Relaxed structures: amorphous Al0.8Ho0.2O1.5 on GaN

The learned potential PET-MAD made the insulator by melting and quenching. DFT then relaxed each cell, the stacks only partly.

A periodic stack with two interfaces, and hydrogen caps where the channel is cut (Al40Ga120H18Ho10N120O84), relaxed in r2SCAN:
392
Lattice="9.5674 5.5237 0 -9.5674 5.5237 0 0 0 46.6304" pbc="T T T"
Ga -6.379 5.531 0.004
Ga 0.086 5.454 0.035
Ga -4.755 8.262 0.037
Ga 1.562 8.291 0.013
Ga -0.009 0.012 0.063
Ga -1.586 2.763 0.1
Ga -3.12 5.489 0.055
Ga -1.615 8.253 0.083
N 0.053 1.858 0.602
N 1.676 4.547 0.643
N -4.763 4.585 0.566
N 4.792 4.596 0.587
N 0.005 7.324 0.625
N 3.156 7.348 0.589
N 6.336 7.388 0.607
N -7.976 4.615 0.659
N -1.549 4.585 0.703
N 7.956 4.596 0.666
N -6.343 7.342 0.658
N -3.176 7.324 0.69
Ga 3.188 1.841 2.59
Ga 0.019 1.85 2.579
Ga -7.971 4.605 2.604
Ga -4.782 4.594 2.558
Ga -1.587 4.604 2.627
Ga 1.617 4.591 2.571
Ga 4.779 4.607 2.559
Ga 7.965 4.606 2.607
Ga -3.191 7.361 2.621
Ga 0.005 7.357 2.593
Ga 3.188 7.356 2.551
Ga 6.361 7.371 2.572
N 0 0 3.237
N -4.784 2.762 3.237
N -1.595 2.762 3.237
N 1.595 2.762 3.237
N 4.784 2.762 3.237
N -6.378 5.524 3.237
N -3.189 5.524 3.237
N 0 5.524 3.237
N 3.189 5.524 3.237
N 6.378 5.524 3.237
N -1.595 8.286 3.237
N 1.595 8.286 3.237
Ga 0 0 5.194
Ga -4.784 2.762 5.194
Ga -1.595 2.762 5.194
Ga 1.595 2.762 5.194
Ga 4.784 2.762 5.194
Ga -6.378 5.524 5.194
Ga -3.189 5.524 5.194
Ga 0 5.524 5.194
Ga 3.189 5.524 5.194
Ga 6.378 5.524 5.194
Ga -1.595 8.286 5.194
Ga 1.595 8.286 5.194
N -3.189 1.841 5.834
N 0 1.841 5.834
N 3.189 1.841 5.834
N -7.973 4.603 5.834
N -4.784 4.603 5.834
N -1.595 4.603 5.834
N 1.595 4.603 5.834
N 4.784 4.603 5.834
N 7.973 4.603 5.834
N -3.189 7.365 5.834
N 0 7.365 5.834
N 3.189 7.365 5.834
Ga -3.189 1.841 7.791
Ga 0 1.841 7.791
Ga 3.189 1.841 7.791
Ga -7.973 4.603 7.791
Ga -4.784 4.603 7.791
Ga -1.595 4.603 7.791
Ga 1.595 4.603 7.791
Ga 4.784 4.603 7.791
Ga 7.973 4.603 7.791
Ga -3.189 7.365 7.791
Ga 0 7.365 7.791
Ga 3.189 7.365 7.791
N 0 0 8.432
N -4.784 2.762 8.432
N -1.595 2.762 8.432
N 1.595 2.762 8.432
N 4.784 2.762 8.432
N -6.378 5.524 8.432
N -3.189 5.524 8.432
N 0 5.524 8.432
N 3.189 5.524 8.432
N 6.378 5.524 8.432
N -1.595 8.286 8.432
N 1.595 8.286 8.432
Ga 0 0 10.389
Ga -4.784 2.762 10.389
Ga -1.595 2.762 10.389
Ga 1.595 2.762 10.389
Ga 4.784 2.762 10.389
Ga -6.378 5.524 10.389
Ga -3.189 5.524 10.389
Ga 0 5.524 10.389
Ga 3.189 5.524 10.389
Ga 6.378 5.524 10.389
Ga -1.595 8.286 10.389
Ga 1.595 8.286 10.389
N -3.189 1.841 11.029
N 0 1.841 11.029
N 3.189 1.841 11.029
N -7.973 4.603 11.029
N -4.784 4.603 11.029
N -1.595 4.603 11.029
N 1.595 4.603 11.029
N 4.784 4.603 11.029
N 7.973 4.603 11.029
N -3.189 7.365 11.029
N 0 7.365 11.029
N 3.189 7.365 11.029
H -3.189 1.841 12.049
H 0 1.841 12.049
H 3.189 1.841 12.049
H -7.973 4.603 12.049
H -1.595 4.603 12.049
H 4.784 4.603 12.049
H -3.189 7.365 12.049
H 0 7.365 12.049
H 3.189 7.365 12.049
H -3.189 1.841 16.009
H 0 1.841 16.009
H 3.189 1.841 16.009
H -7.973 4.603 16.009
H -1.595 4.603 16.009
H 4.784 4.603 16.009
H -3.189 7.365 16.009
H 0 7.365 16.009
H 3.189 7.365 16.009
N -3.189 1.841 17.029
N 0 1.841 17.029
N 3.189 1.841 17.029
N -7.973 4.603 17.029
N -4.784 4.603 17.029
N -1.595 4.603 17.029
N 1.595 4.603 17.029
N 4.784 4.603 17.029
N 7.973 4.603 17.029
N -3.189 7.365 17.029
N 0 7.365 17.029
N 3.189 7.365 17.029
Ga 0 0 17.669
Ga -4.784 2.762 17.669
Ga -1.595 2.762 17.669
Ga 1.595 2.762 17.669
Ga 4.784 2.762 17.669
Ga -6.378 5.524 17.669
Ga -3.189 5.524 17.669
Ga 0 5.524 17.669
Ga 3.189 5.524 17.669
Ga 6.378 5.524 17.669
Ga -1.595 8.286 17.669
Ga 1.595 8.286 17.669
N 0 0 19.626
N -4.784 2.762 19.626
N -1.595 2.762 19.626
N 1.595 2.762 19.626
N 4.784 2.762 19.626
N -6.378 5.524 19.626
N -3.189 5.524 19.626
N 0 5.524 19.626
N 3.189 5.524 19.626
N 6.378 5.524 19.626
N -1.595 8.286 19.626
N 1.595 8.286 19.626
Ga -3.189 1.841 20.266
Ga 0 1.841 20.266
Ga 3.189 1.841 20.266
Ga -7.973 4.603 20.266
Ga -4.784 4.603 20.266
Ga -1.595 4.603 20.266
Ga 1.595 4.603 20.266
Ga 4.784 4.603 20.266
Ga 7.973 4.603 20.266
Ga -3.189 7.365 20.266
Ga 0 7.365 20.266
Ga 3.189 7.365 20.266
N -3.189 1.841 22.223
N 0 1.841 22.223
N 3.189 1.841 22.223
N -7.973 4.603 22.223
N -4.784 4.603 22.223
N -1.595 4.603 22.223
N 1.595 4.603 22.223
N 4.784 4.603 22.223
N 7.973 4.603 22.223
N -3.189 7.365 22.223
N 0 7.365 22.223
N 3.189 7.365 22.223
Ga 0 0 22.863
Ga -4.784 2.762 22.863
Ga -1.595 2.762 22.863
Ga 1.595 2.762 22.863
Ga 4.784 2.762 22.863
Ga -6.378 5.524 22.863
Ga -3.189 5.524 22.863
Ga 0 5.524 22.863
Ga 3.189 5.524 22.863
Ga 6.378 5.524 22.863
Ga -1.595 8.286 22.863
Ga 1.595 8.286 22.863
N 0 0 24.82
N -4.784 2.762 24.82
N -1.595 2.762 24.82
N 1.595 2.762 24.82
N 4.784 2.762 24.82
N -6.378 5.524 24.82
N -3.189 5.524 24.82
N 0 5.524 24.82
N 3.189 5.524 24.82
N 6.378 5.524 24.82
N -1.595 8.286 24.82
N 1.595 8.286 24.82
Ga 3.186 7.363 25.441
Ga -1.595 10.125 25.448
Ga -3.184 1.847 25.47
Ga 3.183 1.845 25.484
Ga -0.003 1.853 25.52
Ga -4.781 4.604 25.479
Ga -1.596 4.61 25.464
Ga 1.605 4.596 25.472
Ga 4.782 4.601 25.478
Ga -3.195 7.378 25.456
Ga -0.003 7.368 25.488
Ga 1.58 10.126 25.456
N 3.158 1.843 27.445
N -3.185 1.864 27.433
N 1.632 4.593 27.422
N 4.78 4.609 27.449
N 7.95 4.601 27.365
N -1.609 4.661 27.409
N -3.229 7.429 27.384
N 3.179 7.368 27.361
N 1.525 10.133 27.38
N -0.034 1.9 27.528
N -4.774 4.609 27.454
N -0.017 7.367 27.476
Ga -6.428 5.511 28.03
Ga 0.016 5.502 28.029
Ga 6.405 5.526 28.027
Ga -3.197 5.621 28.036
Ga 1.6 8.315 28.044
Ga 4.762 8.265 28.024
Ga -1.661 2.846 28.132
Ga 4.741 2.764 28.093
Ga 3.209 5.547 28.052
Ga 9.501 5.525 28.076
Ga -1.629 8.309 28.071
Ga 1.606 2.775 28.177
O -6.701 5.18 29.773
O -3.108 6.034 29.849
O -1.803 3.411 29.946
O 0.438 5.268 29.857
O 9.158 5.419 29.869
O 6.387 5.608 29.879
O 4.606 8.01 29.89
O 1.889 8.059 29.865
O -1.924 8.493 29.889
O 3.305 5.693 29.989
O -4.935 8.17 29.976
O 1.664 2.78 30.084
Al 1.688 6.416 30.488
Al -6.199 3.709 30.625
Al 4.954 6.373 30.622
Al -0.252 3.799 30.845
Al 7.752 4.572 30.834
Al -3.352 7.726 30.795
Al -2.886 4.671 30.947
Al 3.217 2.806 31.119
Ho -8.494 5.955 31.397
O -4.566 4.347 31.512
O 6.413 3.741 31.825
O -1.359 5.016 31.816
O -6.486 6.825 32.031
O 2.336 9.693 32.009
O -0.049 2.547 32.104
O 1.183 6.478 32.132
O 5.331 6.243 32.311
O -3.718 6.697 32.331
O -0.674 10.248 32.29
O 3.587 4.021 32.352
Al -5.246 5.666 32.542
Al -0.358 6.046 32.873
Al 5.249 4.438 33.04
O -1.177 7.539 33.52
Al -0.583 3.165 33.698
Ho 2.548 5.549 33.678
O 3.249 7.615 33.697
Al 2.571 9.19 33.653
O 0.3 4.713 33.821
Al -0.624 9.332 33.798
Al -2.954 7.282 33.853
O -2.298 3.404 34.115
O -5.658 4.804 34.067
Ho 5.293 7.516 34.29
O -3.757 8.725 34.33
O 1.027 9.262 34.497
O 4.673 5.379 34.556
O -0.188 1.982 34.984
O -3.192 6.052 35.046
O -1.398 10.203 35.164
Al -2.376 4.551 35.533
O 1.963 5.624 35.699
Al -1.311 0.79 35.851
O -7.293 6.307 35.912
O 6.589 6.755 36.143
Ho 5.727 4.339 36.239
Ho -5.241 5.65 36.186
Al 1.025 1.87 36.328
O -3.742 3.878 36.404
O -0.901 4.678 36.421
O 4.064 7.505 36.486
Ho 1.015 9.946 36.635
Al 0.726 4.942 36.772
Al 2.979 6.286 36.977
O -0.098 0.731 37.138
Al -3.956 2.355 37.217
O 1.57 3.342 37.187
O -5.084 8.103 37.331
O -6.732 4.336 37.584
O 3.989 5.034 37.65
O -2.486 7.486 37.942
Al 3.167 3.532 38.036
O 7.087 4.701 38.001
O 1.473 6.102 37.998
O 0.167 8.604 38.337
O -4.735 5.779 38.367
Al -1.581 8.789 38.508
Al -4.049 7.316 38.588
O -3.611 2.127 38.914
Al -6.115 5.021 39.04
Al 0.71 7.044 39.257
O 3.013 3.261 39.791
Ho 6.923 5.836 39.793
O -5.371 3.869 40.066
O -7.265 5.904 40.108
O -0.421 6.019 40.059
O -1.519 9.166 40.217
O -0.588 0.604 40.264
O -4.287 7.731 40.347
O 1.82 7.914 40.318
Al -3.672 3.305 40.355
O -1.787 3.13 40.471
Al 2.263 1.988 40.832
O -3.139 5.072 40.846
Ho 0.631 9.881 40.758
Al -1.349 4.853 40.905
Al 3.319 8.345 41.142
Al 4.25 3.678 41.202
Al -0.756 1.994 41.331
Al -3.815 6.5 41.547
O 5.889 4.516 41.613
O 4.927 7.643 41.576
O 0.851 2.547 41.676
Al -2.181 9.037 41.795
O 3.356 5.024 42.003
O 3.338 2.422 42.26
O -2.545 7.462 42.427
O 2.521 9.315 42.385
O -1.837 1.289 42.505
O -0.779 4.583 42.555
O -0.637 9.505 42.556
O -4.559 6.202 43.086
Ho 4.76 6.192 43.249
Ho 1.735 4.221 43.279
Al -5.949 7.083 43.903
Al -3.123 7.099 44.078
Al 2.898 9.36 44.07
Al -1.673 1.1 44.177
Al -1.304 4.472 44.186
Al -0.327 9.293 44.232
O 3.188 5.434 44.648
O 2.199 2.571 44.689
O 4.205 8.296 44.66
O -1.569 2.786 44.839
O -6.494 5.498 44.755
O 9.148 5.484 44.844
O 6.403 5.856 44.769
O -1.678 8.265 44.843
O 1.297 8.753 44.809
O 0.218 4.968 44.906
O -2.57 5.57 44.858
O -4.561 7.881 44.862
Ga 1.694 2.743 46.491
Ga 3.186 5.504 46.47
Ga 4.717 8.272 46.469
Ga 6.367 5.528 46.603

A periodic stack with two interfaces, and hydrogen caps where the channel is cut (Al40Ga120H18Ho10N120O84), relaxed in r2SCAN:
392
Lattice="9.5674 5.5237 0 -9.5674 5.5237 0 0 0 45.9194" pbc="T T T"
Ga 4.688 2.72 0.033
Ga 1.565 2.756 0.043
Ga -1.664 8.237 0.021
Ga 1.59 8.282 0
Ga -6.367 5.424 0.086
Ga 4.834 8.232 0.159
N -0.01 1.784 0.604
N -1.596 4.633 0.599
N 4.776 4.584 0.575
N -3.26 7.323 0.635
N -0.03 7.35 0.589
N -1.614 10.077 0.637
N -4.76 4.571 0.723
N 1.602 4.611 0.652
N -6.437 7.294 0.655
N 6.45 7.302 0.681
N 3.179 7.365 0.669
N 1.558 10.102 0.657
Ga -3.166 1.829 2.604
Ga -0.006 1.831 2.566
Ga -4.775 4.605 2.639
Ga -1.594 4.608 2.565
Ga 1.596 4.611 2.592
Ga 4.784 4.608 2.566
Ga 7.97 4.602 2.586
Ga -6.39 7.356 2.607
Ga -3.199 7.355 2.593
Ga -0.005 7.359 2.571
Ga 3.183 7.364 2.607
Ga 1.584 10.125 2.602
N 0 0 3.237
N -4.784 2.762 3.237
N -1.595 2.762 3.237
N 1.595 2.762 3.237
N 4.784 2.762 3.237
N -6.378 5.524 3.237
N -3.189 5.524 3.237
N 0 5.524 3.237
N 3.189 5.524 3.237
N 6.378 5.524 3.237
N -1.595 8.286 3.237
N 1.595 8.286 3.237
Ga 0 0 5.194
Ga -4.784 2.762 5.194
Ga -1.595 2.762 5.194
Ga 1.595 2.762 5.194
Ga 4.784 2.762 5.194
Ga -6.378 5.524 5.194
Ga -3.189 5.524 5.194
Ga 0 5.524 5.194
Ga 3.189 5.524 5.194
Ga 6.378 5.524 5.194
Ga -1.595 8.286 5.194
Ga 1.595 8.286 5.194
N -3.189 1.841 5.835
N 0 1.841 5.835
N 3.189 1.841 5.835
N -7.973 4.603 5.835
N -4.784 4.603 5.835
N -1.595 4.603 5.835
N 1.595 4.603 5.835
N 4.784 4.603 5.835
N 7.973 4.603 5.835
N -3.189 7.365 5.835
N 0 7.365 5.835
N 3.189 7.365 5.835
Ga -3.189 1.841 7.792
Ga 0 1.841 7.792
Ga 3.189 1.841 7.792
Ga -7.973 4.603 7.792
Ga -4.784 4.603 7.792
Ga -1.595 4.603 7.792
Ga 1.595 4.603 7.792
Ga 4.784 4.603 7.792
Ga 7.973 4.603 7.792
Ga -3.189 7.365 7.792
Ga 0 7.365 7.792
Ga 3.189 7.365 7.792
N 0 0 8.432
N -4.784 2.762 8.432
N -1.595 2.762 8.432
N 1.595 2.762 8.432
N 4.784 2.762 8.432
N -6.378 5.524 8.432
N -3.189 5.524 8.432
N 0 5.524 8.432
N 3.189 5.524 8.432
N 6.378 5.524 8.432
N -1.595 8.286 8.432
N 1.595 8.286 8.432
Ga 0 0 10.389
Ga -4.784 2.762 10.389
Ga -1.595 2.762 10.389
Ga 1.595 2.762 10.389
Ga 4.784 2.762 10.389
Ga -6.378 5.524 10.389
Ga -3.189 5.524 10.389
Ga 0 5.524 10.389
Ga 3.189 5.524 10.389
Ga 6.378 5.524 10.389
Ga -1.595 8.286 10.389
Ga 1.595 8.286 10.389
N -3.189 1.841 11.029
N 0 1.841 11.029
N 3.189 1.841 11.029
N -7.973 4.603 11.029
N -4.784 4.603 11.029
N -1.595 4.603 11.029
N 1.595 4.603 11.029
N 4.784 4.603 11.029
N 7.973 4.603 11.029
N -3.189 7.365 11.029
N 0 7.365 11.029
N 3.189 7.365 11.029
H -3.189 1.841 12.049
H 0 1.841 12.049
H 3.189 1.841 12.049
H -7.973 4.603 12.049
H -1.595 4.603 12.049
H 4.784 4.603 12.049
H -3.189 7.365 12.049
H 0 7.365 12.049
H 3.189 7.365 12.049
H -3.189 1.841 16.009
H 0 1.841 16.009
H 3.189 1.841 16.009
H -7.973 4.603 16.009
H -1.595 4.603 16.009
H 4.784 4.603 16.009
H -3.189 7.365 16.009
H 0 7.365 16.009
H 3.189 7.365 16.009
N -3.189 1.841 17.029
N 0 1.841 17.029
N 3.189 1.841 17.029
N -7.973 4.603 17.029
N -4.784 4.603 17.029
N -1.595 4.603 17.029
N 1.595 4.603 17.029
N 4.784 4.603 17.029
N 7.973 4.603 17.029
N -3.189 7.365 17.029
N 0 7.365 17.029
N 3.189 7.365 17.029
Ga 0 0 17.669
Ga -4.784 2.762 17.669
Ga -1.595 2.762 17.669
Ga 1.595 2.762 17.669
Ga 4.784 2.762 17.669
Ga -6.378 5.524 17.669
Ga -3.189 5.524 17.669
Ga 0 5.524 17.669
Ga 3.189 5.524 17.669
Ga 6.378 5.524 17.669
Ga -1.595 8.286 17.669
Ga 1.595 8.286 17.669
N 0 0 19.626
N -4.784 2.762 19.626
N -1.595 2.762 19.626
N 1.595 2.762 19.626
N 4.784 2.762 19.626
N -6.378 5.524 19.626
N -3.189 5.524 19.626
N 0 5.524 19.626
N 3.189 5.524 19.626
N 6.378 5.524 19.626
N -1.595 8.286 19.626
N 1.595 8.286 19.626
Ga -3.189 1.841 20.266
Ga 0 1.841 20.266
Ga 3.189 1.841 20.266
Ga -7.973 4.603 20.266
Ga -4.784 4.603 20.266
Ga -1.595 4.603 20.266
Ga 1.595 4.603 20.266
Ga 4.784 4.603 20.266
Ga 7.973 4.603 20.266
Ga -3.189 7.365 20.266
Ga 0 7.365 20.266
Ga 3.189 7.365 20.266
N -3.189 1.841 22.223
N 0 1.841 22.223
N 3.189 1.841 22.223
N -7.973 4.603 22.223
N -4.784 4.603 22.223
N -1.595 4.603 22.223
N 1.595 4.603 22.223
N 4.784 4.603 22.223
N 7.973 4.603 22.223
N -3.189 7.365 22.223
N 0 7.365 22.223
N 3.189 7.365 22.223
Ga 0 0 22.863
Ga -4.784 2.762 22.863
Ga -1.595 2.762 22.863
Ga 1.595 2.762 22.863
Ga 4.784 2.762 22.863
Ga -6.378 5.524 22.863
Ga -3.189 5.524 22.863
Ga 0 5.524 22.863
Ga 3.189 5.524 22.863
Ga 6.378 5.524 22.863
Ga -1.595 8.286 22.863
Ga 1.595 8.286 22.863
N 0 0 24.82
N -4.784 2.762 24.82
N -1.595 2.762 24.82
N 1.595 2.762 24.82
N 4.784 2.762 24.82
N -6.378 5.524 24.82
N -3.189 5.524 24.82
N 0 5.524 24.82
N 3.189 5.524 24.82
N 6.378 5.524 24.82
N -1.595 8.286 24.82
N 1.595 8.286 24.82
Ga -4.781 4.612 25.435
Ga 0.009 1.84 25.473
Ga 3.186 1.855 25.486
Ga -7.971 4.605 25.477
Ga -1.583 4.603 25.468
Ga 1.6 4.609 25.454
Ga 4.784 4.605 25.472
Ga -3.183 7.366 25.505
Ga 0 7.379 25.474
Ga 3.179 7.374 25.452
Ga 6.37 7.366 25.455
Ga -1.595 10.12 25.482
N -4.764 4.665 27.349
N 0.025 1.843 27.431
N -3.22 1.866 27.397
N -7.95 4.645 27.447
N -1.523 4.593 27.435
N 4.792 4.628 27.426
N 1.632 4.657 27.38
N 0.008 7.424 27.411
N 3.164 7.427 27.378
N -1.596 10.124 27.43
N 3.171 1.905 27.45
N -3.171 7.358 27.485
Ga -1.595 2.721 27.997
Ga -4.81 2.831 27.998
Ga -3.145 5.484 28.041
Ga 6.38 5.541 28.047
Ga -6.339 5.571 28.005
Ga 0.058 5.582 28.02
Ga 3.218 5.6 28.011
Ga 4.795 2.799 28.103
Ga 1.573 2.852 28.092
Ga 1.59 8.338 28.095
Ga -0.003 11.039 28.069
Ga -1.579 8.295 28.164
O -5.193 3.11 29.751
O -3.12 4.863 29.794
O 0.38 5.864 29.826
O 3.189 5.921 29.848
O -1.682 2.366 29.851
O 4.795 2.808 29.934
O 1.471 3.314 29.894
O 9.49 5.488 29.922
O 6.536 5.559 29.874
O -6.178 5.694 29.883
O -1.406 8.103 29.996
O 1.505 8.46 30.019
Al 1.815 5.18 30.703
Al -1.407 0.82 30.765
Al -2.148 3.757 30.798
Al -5.63 7.13 30.831
Al 0.082 7.346 30.804
Al 3.131 7.731 30.798
Al -4.7 4.62 30.853
Al 5.532 5.795 31.322
Ho -7.945 5.109 31.382
Al 0.823 2.961 31.533
O -0.646 4.084 31.617
O -4.324 6.316 31.663
O 1.705 6.776 31.811
O 4.438 7.04 31.82
Ho -2.908 8.122 31.76
O -6.106 3.875 31.877
O 0.008 1.425 31.996
O 2.602 1.559 31.977
O -3.439 3.787 32.06
O 2.111 4.117 32.138
O 7.079 6.169 32.148
O 5.116 4.372 32.259
O -0.9 7.156 32.297
Al -4.792 2.823 33.001
Al 3.612 4.239 33.187
O -1.858 9.445 33.282
Ho -1.683 5.142 33.377
O -8.173 5.405 33.624
Al 1.607 6.586 33.653
Al 0.097 1.242 33.825
Al 6.904 5.42 33.819
Al -6.739 6.981 33.808
O 4.01 2.768 34.082
O -0.825 3.094 34.119
O 0.385 5.38 34.13
O 3.106 5.669 34.057
O -2.56 7.027 34.082
O 5.852 7.364 34.059
Al -1.007 8.115 34.08
O 0.868 8.125 34.215
O 3.578 8.497 34.321
O 1.416 2.322 34.485
Al -7.061 4.336 34.675
O 8.235 6.272 34.706
Al -2.285 2.48 34.835
O -5.936 5.773 34.807
Al 0.567 3.834 34.932
O -2.861 4.244 35.141
O 6.004 5.235 35.388
Ho -4.173 7.088 35.443
Ho 4.203 6.699 35.672
O -0.937 8.275 35.876
O 1.937 6.798 36.31
Al 0.829 8.191 36.319
O 1.919 9.636 36.339
O -2.488 2.15 36.561
O 0.534 4.259 36.647
Al 7.119 5.89 36.636
Al -3.506 3.789 36.72
O -3.474 8.482 36.995
O 3.564 4.835 37.084
O -4.953 2.906 37.175
O -4.235 5.512 37.186
Al 1.897 5.342 37.265
O 8.356 5.034 37.484
Al -1.583 8.787 37.483
Al 5.036 4.131 37.849
Al -0.76 4.165 37.974
Ho -6.236 4.525 37.968
O 5.929 5.717 38.101
O -1.196 5.919 38.128
O 0.204 8.211 38.066
O -2.615 3.961 38.31
Al -2.956 5.754 38.441
O 1.469 5.727 38.949
O 0.023 3.128 39.014
Al 0.033 6.824 39.146
O -2.173 8.845 39.181
O 4.304 3.45 39.299
Ho 5.525 7.543 39.254
O 3.476 8.569 39.5
Ho 8.069 5.293 39.747
O -3.566 6.683 39.7
O -6.277 6.143 39.926
Al -5.069 7.511 40.341
O -2.14 1.816 40.405
Ho 2.934 4.815 40.416
O 0.342 0.787 40.451
Al -0.42 2.435 40.503
O -0.738 7.008 40.675
Al -2.233 7.913 40.67
O 4.702 6.105 40.755
Al -7.644 5.87 40.992
Al 2.95 8.401 41.131
O 3.315 2.943 41.557
O -1.742 9.599 41.623
O 1.799 9.66 41.597
O 0.303 3.496 41.695
O 2.335 6.819 41.731
O -3.69 7.701 41.779
O -5.126 3.275 42.051
O -7.469 6.311 42.718
Ho 5.028 6.645 42.805
Al 2.883 2.314 43.102
Al -1.683 9.884 43.313
Al 1.638 10.078 43.34
Al 0.159 3.78 43.357
Al 1.728 6.629 43.352
Al -3.573 7.34 43.433
Al -4.775 4.216 43.499
O 0.423 5.523 43.969
O 6.604 5.456 43.986
O -3.635 5.596 43.992
O 1.519 8.26 44.047
O -0.063 10.44 44.039
O -1.208 3.092 44.127
O 1.674 3.08 44.136
O 3.256 5.92 44.057
O -5.137 7.905 44.116
O -2.166 8.283 44.114
O -4.258 2.773 44.332
O -6.322 4.731 44.261
Ga -1.596 2.761 45.831
Ga -3.225 5.478 45.908
Ga 0.02 5.514 45.854
Ga 3.189 5.536 45.879
Ga 6.404 5.501 45.859
Ga -0.035 10.985 45.887
